Relaxed surfaces of Si2CuGaAs4 (I-42m)

Miller indices refer to the conventional cell with roughly a = 5.5 Å, c = 10.8 Å. A slab's termination, or an adsorbate's site, needn't be the most stable one. Unless it was free, the lattice is the bulk crystal's, which may come from another functional.

A (102) slab (24 As, 6 Cu, 6 Ga and 12 Si atoms), relaxed in r2SCAN with the first 16 atoms held:
48
Lattice="5.4897 0 0 0 15.6657 0 0 0 24.0091" pbc="T T F"
As 1.329 0.056 10.986
Si 2.745 1.993 11.026
As 1.416 3.99 11.003
Cu 2.745 5.909 11.026
As 1.416 7.828 11.048
Si 2.745 9.826 11.026
Ga 2.745 13.742 11.026
As 1.329 11.762 11.065
As 4.073 5.966 12.944
Si 0 0.069 12.983
As 4.073 2.005 13.023
Ga 0 3.985 12.983
Si 0 7.902 12.983
As 4.161 9.899 12.961
Cu 0 11.818 12.983
As 4.161 13.737 13.006
As 1.343 15.66 6.57
As 1.406 7.79 6.92
As 1.038 11.891 6.992
As 1.212 4.005 7.069
Ga 2.387 1.9 7.543
Cu 2.216 9.921 7.518
Si 2.153 13.833 7.693
Si 2.41 5.937 7.793
Cu 0.321 15.565 8.797
Ga 0.097 7.955 8.973
As 4.007 9.846 8.997
Si 5.423 11.755 9.045
As 4.145 13.823 9.041
As 4.232 1.81 9.11
Si 5.477 3.861 9.1
As 4.23 5.875 9.187
As 1.485 11.853 14.822
As 1.487 0.251 14.899
Si 2.732 13.866 14.909
As 1.4 3.904 14.968
Si 2.678 5.972 14.964
As 1.262 7.881 15.012
Ga 2.841 9.773 15.036
Cu 3.066 2.162 15.212
Si 5.155 11.79 16.216
Si 4.897 3.894 16.316
Ga 5.132 0.162 16.466
Cu 4.961 7.806 16.491
As 3.957 13.722 16.94
As 3.783 5.837 17.017
As 4.151 9.937 17.089
As 4.088 2.067 17.439

A (103) slab (32 As, 8 Cu, 8 Ga and 16 Si atoms), relaxed in r2SCAN:
64
Lattice="5.4897 0 0 0 19.9021 0 0 0 26.4691" pbc="T T F"
As 3.721 2.301 7.329
As 1.206 12.026 7.425
As 1.419 15.772 7.635
As 4.153 5.978 7.69
Cu 5.305 0.752 7.78
Si 4.894 3.988 8.496
Si 2.219 13.783 8.452
As 3.977 9.735 8.802
Ga 2.551 17.386 8.914
Ga 5.223 7.66 8.987
As 1.39 19.561 8.981
Si 0.035 11.523 9.333
Si 2.746 1.626 9.365
As 1.416 3.632 9.811
Cu 3.106 5.385 9.838
As 4.228 13.562 9.769
Cu 0.388 15.347 9.826
As 1.582 7.234 10.508
As 4.322 17.154 10.549
Si 2.807 9.31 10.838
Si 0.018 19.232 10.918
As 4.116 1.244 11.344
As 1.376 11.168 11.352
Ga 2.857 13.103 11.73
Ga 0.106 3.166 11.811
As 4.121 5.093 12.015
As 1.387 15.033 11.998
Si 0.097 6.945 12.438
Si 2.827 16.882 12.47
As 4.258 8.947 12.727
As 1.499 18.885 12.775
Cu 2.811 0.861 13.228
Cu 0.066 10.821 13.241
As 1.513 2.736 13.742
As 4.243 12.7 13.694
Si 2.842 4.738 14.031
Si 0.082 14.702 13.999
As 1.376 6.589 14.455
As 4.132 16.552 14.471
Ga 2.85 8.517 14.658
Ga 0.112 18.481 14.739
As 4.121 0.515 15.117
As 1.371 10.438 15.125
Si 0.062 2.373 15.631
Si 2.763 12.353 15.551
As 1.577 14.431 15.92
As 4.327 4.448 15.962
Cu 0.361 6.297 16.631
Cu 3.133 16.238 16.643
As 4.161 8.05 16.658
As 1.483 18.023 16.7
Si 2.78 0.16 17.136
Si 0.001 10.056 17.104
Ga 2.479 4.023 17.482
As 4.135 12.023 17.488
Ga 5.296 14.198 17.555
As 1.232 1.948 17.667
Si 2.149 7.694 17.973
Si 4.964 17.801 18.018
Cu 2.56 10.93 18.689
As 1.409 5.704 18.779
As 4.164 15.812 18.834
As 3.951 19.559 19.044
As 0.976 9.381 19.14
